Relaxed structures: Ti3Mo2

Films of Ti3Mo2 with (0001) faces were cut to different thicknesses. Each has the bulk's composition, and bare surfaces. Indices refer to the conventional cell of the ordered crystal (R-3m). On the cubic axes of the simpler crystal in which Ti and Mo aren't told apart, (0001) is of the type {111}. The in-plane lattice was held at the bulk's, and all atoms relaxed.

Ti3Mo2 (R-3m), relaxed in r2SCAN+SOC:
{"group": "R-3m", "cell": {"a": 4.494, "c": 13.895}, "sites": [["Mo", "6c", 0, 0, 0.4089], ["Ti", "3a", 0, 0, 0], ["Ti", "6c", 0, 0, 0.2115]]}

The (0001) surface of Ti3Mo2 (R-3m), 4.6 Å film, relaxed in r2SCAN:
5
Lattice="4.4941 0 0 -2.247 3.892 0 0 0 16.3764" pbc="T T F"
Ti 0 0 6.576
Mo 2.247 1.297 7.433
Ti 0 2.595 8.188
Mo 0 0 8.943
Ti 2.247 1.297 9.8

The (0001) surface of Ti3Mo2 (R-3m), 4.6 Å film, relaxed in PBEsol:
5
Lattice="4.4548 0 0 -2.2274 3.8579 0 0 0 16.3764" pbc="T T F"
Ti 0 0 6.578
Mo 2.227 1.286 7.429
Ti 0 2.572 8.188
Mo 0 0 8.948
Ti 2.227 1.286 9.799

The (0001) surface of Ti3Mo2 (R-3m), 4.6 Å film, relaxed in r2SCAN+SOC:
5
Lattice="4.4935 0 0 -2.2468 3.8915 0 0 0 16.3764" pbc="T T F"
Ti 0 0 6.575
Mo 2.247 1.297 7.434
Ti 0 2.594 8.188
Mo 0 0 8.942
Ti 2.247 1.297 9.801

The (0001) surface of Ti3Mo2 (R-3m), 9.1 Å film, relaxed in r2SCAN:
10
Lattice="4.4941 0 0 -2.247 3.892 0 0 0 20.9476" pbc="T T F"
Ti 0 0 6.587
Mo 2.247 1.297 7.303
Ti 0 2.595 8.182
Mo 0 0 9.203
Ti 2.247 1.297 9.881
Ti 0 2.595 11.066
Mo 0 0 11.745
Ti 2.247 1.297 12.766
Mo 0 2.595 13.645
Ti 0 0 14.36

The (0001) surface of Ti3Mo2 (R-3m), 9.1 Å film, relaxed in PBEsol:
10
Lattice="4.4548 0 0 -2.2274 3.8579 0 0 0 20.9476" pbc="T T F"
Ti 0 0 6.614
Mo 2.227 1.286 7.347
Ti 0 2.572 8.2
Mo 0 0 9.198
Ti 2.227 1.286 9.904
Ti 0 2.572 11.044
Mo 0 0 11.749
Ti 2.227 1.286 12.748
Mo 0 2.572 13.6
Ti 0 0 14.333

The (0001) surface of Ti3Mo2 (R-3m), 9.1 Å film, relaxed in r2SCAN+SOC:
10
Lattice="4.4935 0 0 -2.2468 3.8915 0 0 0 20.9476" pbc="T T F"
Ti 0 0 6.586
Mo 2.247 1.297 7.302
Ti 0 2.594 8.181
Mo 0 0 9.202
Ti 2.247 1.297 9.882
Ti 0 2.594 11.066
Mo 0 0 11.745
Ti 2.247 1.297 12.766
Mo 0 2.594 13.646
Ti 0 0 14.362

The (0001) surface of Ti3Mo2 (R-3m), 13.7 Å film, relaxed in r2SCAN:
15
Lattice="4.4941 0 0 -2.247 3.892 0 0 0 25.5188" pbc="T T F"
Ti 0 0 6.534
Mo 2.247 1.297 7.27
Ti 0 2.595 8.141
Mo 0 0 9.153
Ti 2.247 1.297 9.825
Ti 0 2.595 11.059
Mo 0 0 11.687
Ti 2.247 1.297 12.759
Mo 0 2.595 13.832
Ti 0 0 14.46
Ti 2.247 1.297 15.694
Mo 0 2.595 16.366
Ti 0 0 17.377
Mo 2.247 1.297 18.249
Ti 0 2.595 18.985

The (0001) surface of Ti3Mo2 (R-3m), 13.7 Å film, relaxed in PBEsol:
15
Lattice="4.4548 0 0 -2.2274 3.8579 0 0 0 25.5188" pbc="T T F"
Ti 0 0 6.586
Mo 2.227 1.286 7.336
Ti 0 2.572 8.181
Mo 0 0 9.18
Ti 2.227 1.286 9.869
Ti 0 2.572 11.058
Mo 0 0 11.713
Ti 2.227 1.286 12.759
Mo 0 2.572 13.806
Ti 0 0 14.461
Ti 2.227 1.286 15.65
Mo 0 2.572 16.339
Ti 0 0 17.338
Mo 2.227 1.286 18.182
Ti 0 2.572 18.933

The (0001) surface of Ti3Mo2 (R-3m), 13.7 Å film, relaxed in r2SCAN+SOC:
15
Lattice="4.4935 0 0 -2.2468 3.8915 0 0 0 25.5188" pbc="T T F"
Ti 0 0 6.532
Mo 2.247 1.297 7.27
Ti 0 2.594 8.14
Mo 0 0 9.152
Ti 2.247 1.297 9.825
Ti 0 2.594 11.058
Mo 0 0 11.687
Ti 2.247 1.297 12.759
Mo 0 2.594 13.831
Ti 0 0 14.461
Ti 2.247 1.297 15.694
Mo 0 2.594 16.366
Ti 0 0 17.379
Mo 2.247 1.297 18.249
Ti 0 2.594 18.987

The (0001) surface of Ti3Mo2 (R-3m), 18.3 Å film, relaxed in r2SCAN:
20
Lattice="4.4941 0 0 -2.247 3.892 0 0 0 30.0901" pbc="T T F"
Ti 0 0 6.502
Mo 2.247 1.297 7.237
Ti 0 2.595 8.108
Mo 0 0 9.12
Ti 2.247 1.297 9.795
Ti 0 2.595 11.011
Mo 0 0 11.655
Ti 2.247 1.297 12.724
Mo 0 2.595 13.781
Ti 0 0 14.402
Ti 2.247 1.297 15.688
Mo 0 2.595 16.309
Ti 0 0 17.366
Mo 2.247 1.297 18.435
Ti 0 2.595 19.079
Ti 0 0 20.295
Mo 2.247 1.297 20.97
Ti 0 2.595 21.982
Mo 0 0 22.853
Ti 2.247 1.297 23.588

The (0001) surface of Ti3Mo2 (R-3m), 18.3 Å film, relaxed in PBEsol:
20
Lattice="4.4548 0 0 -2.2274 3.8579 0 0 0 30.0901" pbc="T T F"
Ti 0 0 6.592
Mo 2.227 1.286 7.342
Ti 0 2.572 8.185
Mo 0 0 9.182
Ti 2.227 1.286 9.88
Ti 0 2.572 11.047
Mo 0 0 11.717
Ti 2.227 1.286 12.755
Mo 0 2.572 13.788
Ti 0 0 14.429
Ti 2.227 1.286 15.662
Mo 0 2.572 16.302
Ti 0 0 17.335
Mo 2.227 1.286 18.373
Ti 0 2.572 19.043
Ti 0 0 20.21
Mo 2.227 1.286 20.908
Ti 0 2.572 21.905
Mo 0 0 22.748
Ti 2.227 1.286 23.498

The (0001) surface of Ti3Mo2 (R-3m), 18.3 Å film, relaxed in r2SCAN+SOC:
20
Lattice="4.4935 0 0 -2.2468 3.8915 0 0 0 30.0901" pbc="T T F"
Ti 0 0 6.5
Mo 2.247 1.297 7.236
Ti 0 2.594 8.107
Mo 0 0 9.119
Ti 2.247 1.297 9.795
Ti 0 2.594 11.01
Mo 0 0 11.655
Ti 2.247 1.297 12.724
Mo 0 2.594 13.78
Ti 0 0 14.402
Ti 2.247 1.297 15.688
Mo 0 2.594 16.31
Ti 0 0 17.366
Mo 2.247 1.297 18.435
Ti 0 2.594 19.08
Ti 0 0 20.295
Mo 2.247 1.297 20.971
Ti 0 2.594 21.983
Mo 0 0 22.854
Ti 2.247 1.297 23.59
